Relaxed structures: KCaNb2O6

In KCaNb2O6, every Nb atom was replaced by Ti, Sn, Hf or Ta. Each began in the structure of KCaNb2O6, and the atoms and the lattice relaxed within its symmetry.

KCaNb2O6 (Cmmm), unstable to distortion according to a learned potential, relaxed in GAM (VASP):
{"group": "Cmmm", "cell": {"a": 7.981, "b": 8.101, "c": 4.027}, "sites": [["Ca", "2b", 0, 0.5, 0], ["K", "2a", 0, 0, 0], ["Nb", "4f", 0.25, 0.25, 0.5], ["O", "4e", 0.25, 0.25, 0], ["O", "4h", 0.2133, 0.5, 0.5], ["O", "4j", 0, 0.2323, 0.5]]}

KCaTi2O6 (P4/mmm), unstable to distortion according to a learned potential, relaxed in PBEsol (VASP):
{"group": "P4/mmm", "cell": {"a": 5.493, "c": 3.865}, "sites": [["Ca", "1c", 0.5, 0.5, 0], ["K", "1a", 0, 0, 0], ["O", "2f", 0, 0.5, 0], ["O", "4k", 0.2599, 0.2599, 0.5], ["Ti", "2e", 0, 0.5, 0.5]]}

KCaTi2O6 (P4/mmm), unstable to distortion according to a learned potential, relaxed in GAM (VASP):
{"group": "P4/mmm", "cell": {"a": 5.577, "c": 3.918}, "sites": [["Ca", "1c", 0.5, 0.5, 0], ["K", "1a", 0, 0, 0], ["O", "2f", 0, 0.5, 0], ["O", "4k", 0.26, 0.26, 0.5], ["Ti", "2e", 0, 0.5, 0.5]]}

KCaSn2O6 (Cmmm), unstable to distortion according to a learned potential, relaxed in PBEsol (VASP):
{"group": "Cmmm", "cell": {"a": 8.054, "b": 8.06, "c": 4.071}, "sites": [["Ca", "2b", 0, 0.5, 0], ["K", "2a", 0, 0, 0], ["O", "4e", 0.25, 0.25, 0], ["O", "4h", 0.2166, 0, 0.5], ["O", "4j", 0, 0.3089, 0.5], ["Sn", "4f", 0.25, 0.25, 0.5]]}

KCaSn2O6 (Cmmm), unstable to distortion according to a learned potential, relaxed in GAM (VASP):
{"group": "Cmmm", "cell": {"a": 8.176, "b": 8.199, "c": 4.119}, "sites": [["Ca", "2b", 0, 0.5, 0], ["K", "2a", 0, 0, 0], ["O", "4e", 0.25, 0.25, 0], ["O", "4h", 0.1934, 0.5, 0.5], ["O", "4j", 0, 0.2186, 0.5], ["Sn", "4f", 0.25, 0.25, 0.5]]}

KCaHf2O6 (Cmmm), unstable to distortion according to a learned potential, relaxed in PBEsol (VASP):
{"group": "Cmmm", "cell": {"a": 8.108, "b": 8.126, "c": 4.092}, "sites": [["Ca", "2b", 0, 0.5, 0], ["Hf", "4f", 0.25, 0.25, 0.5], ["K", "2a", 0, 0, 0], ["O", "4e", 0.25, 0.25, 0], ["O", "4h", 0.1965, 0.5, 0.5], ["O", "4j", 0, 0.2185, 0.5]]}

KCaHf2O6 (Cmmm), unstable to distortion according to a learned potential, relaxed in GAM (VASP):
{"group": "Cmmm", "cell": {"a": 8.217, "b": 8.268, "c": 4.13}, "sites": [["Ca", "2b", 0, 0.5, 0], ["Hf", "4f", 0.25, 0.25, 0.5], ["K", "2a", 0, 0, 0], ["O", "4e", 0.25, 0.25, 0], ["O", "4h", 0.2032, 0.5, 0.5], ["O", "4j", 0, 0.225, 0.5]]}

KCaTa2O6 (Cmmm), relaxed in PBEsol (VASP):
{"group": "Cmmm", "cell": {"a": 7.911, "b": 7.98, "c": 3.99}, "sites": [["Ca", "2b", 0, 0.5, 0], ["K", "2a", 0, 0, 0], ["O", "4e", 0.25, 0.25, 0], ["O", "4h", 0.2136, 0.5, 0.5], ["O", "4j", 0, 0.2314, 0.5], ["Ta", "4f", 0.25, 0.25, 0.5]]}

KCaTa2O6 (Cmmm), relaxed in GAM (VASP):
{"group": "Cmmm", "cell": {"a": 8.002, "b": 8.087, "c": 4.021}, "sites": [["Ca", "2b", 0, 0.5, 0], ["K", "2a", 0, 0, 0], ["O", "4e", 0.25, 0.25, 0], ["O", "4h", 0.2204, 0.5, 0.5], ["O", "4j", 0, 0.2386, 0.5], ["Ta", "4f", 0.25, 0.25, 0.5]]}

KCaSn2O6 (Cmmm), held on the lattice of KCaNb2O6, relaxed in r2SCAN (VASP):
{"group": "Cmmm", "cell": {"a": 7.916, "b": 8.006, "c": 3.998}, "sites": [["Ca", "2b", 0, 0.5, 0], ["K", "2a", 0, 0, 0], ["O", "4e", 0.25, 0.25, 0], ["O", "4h", 0.193, 0.5, 0.5], ["O", "4j", 0, 0.2156, 0.5], ["Sn", "4f", 0.25, 0.25, 0.5]]}

KCaSn2O6 (Cmmm), held on the lattice of KCaNb2O6, relaxed in PBEsol (VASP):
{"group": "Cmmm", "cell": {"a": 7.883, "b": 7.971, "c": 3.985}, "sites": [["Ca", "2b", 0, 0.5, 0], ["K", "2a", 0, 0, 0], ["O", "4e", 0.25, 0.25, 0], ["O", "4h", 0.1873, 0.5, 0.5], ["O", "4j", 0, 0.2096, 0.5], ["Sn", "4f", 0.25, 0.25, 0.5]]}

KCaSn2O6 (Cmmm), held on the lattice of KCaNb2O6, relaxed in GAM (VASP):
{"group": "Cmmm", "cell": {"a": 7.981, "b": 8.1, "c": 4.027}, "sites": [["Ca", "2b", 0, 0.5, 0], ["K", "2a", 0, 0, 0], ["O", "4e", 0.25, 0.25, 0], ["O", "4h", 0.1901, 0.5, 0.5], ["O", "4j", 0, 0.2126, 0.5], ["Sn", "4f", 0.25, 0.25, 0.5]]}
